Relaxed structures: In0.25Ga0.75As/In0.125Al0.375Ga0.5As on In0.25Ga0.75As(001)

Each layer is strained to the substrate's lattice, and an alloy is one quasirandom cell.

Bulk In0.125Al0.375Ga0.5As, strained in its (001) plane (6 Al, 16 As, 8 Ga and 2 In atoms), relaxed in r2SCAN+rVV10:
32
Lattice="8.1459 0 0 0 8.1459 0 0 0 11.3308" pbc="T T T"
In 0.001 0 0.707
In 4.073 0.001 0.704
Ga 0.002 4.069 0.707
Al 4.072 4.07 0.701
As 2.038 4.073 2.125
As 6.108 4.073 2.123
As 2.037 0 2.297
As 6.109 0 2.3
Ga 2.035 2.073 3.593
Ga 6.11 2.074 3.591
Ga 2.035 6.072 3.596
Al 6.109 6.073 3.59
As 4.073 2.05 4.984
As 0 2.051 4.983
As 4.074 6.096 4.983
As 8.144 6.094 4.981
Ga 0.002 0.001 6.375
Al 4.072 0 6.376
Ga 0.001 4.072 6.372
Ga 4.072 4.072 6.37
As 2.037 4.078 7.746
As 6.109 4.073 7.747
As 2.037 0.002 7.789
As 6.11 8.145 7.789
Ga 2.034 2.07 9.154
Al 6.111 2.064 9.152
Al 2.034 6.084 9.163
Al 6.111 6.08 9.157
As 4.074 2.13 10.533
As 8.144 2.128 10.537
As 4.074 6.012 10.534
As 8.145 6.014 10.537

A superlattice of the two layers (8 Al, 48 As, 29 Ga and 11 In atoms), relaxed in r2SCAN:
96
Lattice="8.1459 0 0 0 8.1459 0 0 0 34.2811" pbc="T T T"
Ga 4.121 0.002 0.699
In 8.103 0 0.689
Ga 4.11 4.069 0.749
Ga 8.105 4.068 0.738
As 2.031 4.067 2.035
As 2.133 0.002 2.078
As 6.109 4.062 2.21
As 6.022 0.01 2.259
In 2.048 2.047 3.645
In 2.049 6.096 3.636
Ga 6.092 6.099 3.613
Ga 6.09 2.046 3.659
As 8.053 2.032 5.133
As 4.182 6.098 5.117
As 8.034 6.111 5.093
As 4.16 2.043 5.158
Ga 4.121 4.089 6.503
Ga 8.091 4.09 6.499
Ga 4.123 8.125 6.505
Ga 8.093 8.126 6.5
As 2.045 4.16 7.806
As 2.036 8.053 7.818
As 6.094 4.072 7.94
As 6.109 8.144 7.952
In 2.059 2.04 9.318
Ga 6.094 2.043 9.322
Ga 2.057 6.099 9.299
Ga 6.097 6.102 9.317
As 8.139 6.038 10.658
As 4.092 6.123 10.74
As 4.184 2.017 10.832
As 8.041 2.11 10.751
Ga 4.124 4.092 12.142
Ga 8.089 4.098 12.137
Ga 4.138 8.122 12.215
In 8.095 8.121 12.218
As 2.033 4.077 13.406
As 6.105 4.101 13.618
As 2.141 8.142 13.592
As 6.021 8.127 13.8
In 2.053 2.105 15.079
Ga 6.087 2.101 15.087
In 2.054 6.041 15.089
Ga 6.087 6.05 15.128
As 8.05 2.139 16.548
As 4.166 2.162 16.589
As 4.159 5.984 16.61
As 8.057 6.007 16.567
In 4.106 0.006 18.04
In 8.106 0.006 18.035
Al 4.107 4.066 18.095
Ga 8.105 4.067 18.055
As 2.024 4.07 19.442
As 6.114 4.076 19.52
As 2.032 0.005 19.588
As 6.109 0.004 19.669
Ga 2.03 2.069 20.907
Ga 2.029 6.08 20.903
Al 6.11 6.083 20.949
Ga 6.111 2.072 20.955
As 0.009 2.05 22.315
As 4.059 2.049 22.312
As 0.008 6.099 22.309
As 4.06 6.1 22.306
Ga 0.008 0.001 23.694
Al 4.065 0.001 23.695
Ga 0.007 4.075 23.692
Ga 4.065 4.074 23.688
As 2.034 0.002 25.099
As 6.11 0 25.092
As 2.035 4.08 25.064
As 6.109 4.075 25.056
Ga 2.031 2.065 26.455
Al 6.113 2.061 26.452
Al 2.031 6.091 26.463
Al 6.113 6.087 26.457
As 0.001 2.122 27.836
As 4.072 2.117 27.818
As 0.001 6.021 27.834
As 4.071 6.028 27.816
In 0.01 0 29.344
In 4.064 0.001 29.336
Ga 0.01 4.071 29.319
Al 4.067 4.072 29.277
As 2.063 4.074 30.717
As 6.087 4.077 30.68
As 6.107 0 30.919
As 2.04 8.144 30.95
Ga 2.057 2.099 32.212
Ga 6.093 2.104 32.161
Ga 2.06 6.046 32.22
Al 6.097 6.049 32.162
As 8.123 2.154 33.52
As 8.122 5.985 33.523
As 4.102 2.066 33.606
As 4.109 6.078 33.61
